Relaxed structures: LaAuSe

In LaAuSe, every Au atom was replaced by Cu or Ag. Each began in the structure of LaAuSe, and the atoms and the lattice relaxed within its symmetry.

LaAuSe (P4/nmm), unstable to distortion according to a learned potential, relaxed in r2SCAN (VASP):
{"group": "P4/nmm", "origin": 2, "cell": {"a": 5.0, "c": 6.891}, "sites": [["Au", "2c", 0.25, 0.25, 0.3382], ["La", "2c", 0.25, 0.25, 0.7678], ["Se", "2a", 0.25, 0.75, 0]]}

LaAuSe (P4/nmm), unstable to distortion according to a learned potential, relaxed in PBEsol (VASP):
{"group": "P4/nmm", "origin": 2, "cell": {"a": 4.847, "c": 6.701}, "sites": [["Au", "2c", 0.25, 0.25, 0.3034], ["La", "2c", 0.25, 0.25, 0.7471], ["Se", "2a", 0.25, 0.75, 0]]}

LaCuSe (P4/nmm), unstable to distortion according to a learned potential, relaxed in PBEsol (VASP):
{"group": "P4/nmm", "origin": 2, "cell": {"a": 4.681, "c": 6.496}, "sites": [["Cu", "2c", 0.25, 0.25, 0.2347], ["La", "2c", 0.25, 0.25, 0.7194], ["Se", "2a", 0.25, 0.75, 0]]}

LaAgSe (P4/nmm), unstable to distortion according to a learned potential, relaxed in PBEsol (VASP):
{"group": "P4/nmm", "origin": 2, "cell": {"a": 4.865, "c": 6.722}, "sites": [["Ag", "2c", 0.25, 0.25, 0.2789], ["La", "2c", 0.25, 0.25, 0.7468], ["Se", "2a", 0.25, 0.75, 0]]}

LaCuSe (P4/nmm), held on the lattice of LaAuSe, relaxed in r2SCAN (VASP):
{"group": "P4/nmm", "origin": 2, "cell": {"a": 5.0, "c": 6.891}, "sites": [["Cu", "2c", 0.25, 0.25, 0.3014], ["La", "2c", 0.25, 0.25, 0.756], ["Se", "2a", 0.25, 0.75, 0]]}

LaCuSe (P4/nmm), held on the lattice of LaAuSe, relaxed in PBEsol (VASP):
{"group": "P4/nmm", "origin": 2, "cell": {"a": 4.848, "c": 6.7}, "sites": [["Cu", "2c", 0.25, 0.25, 0.251], ["La", "2c", 0.25, 0.25, 0.7352], ["Se", "2a", 0.25, 0.75, 0]]}
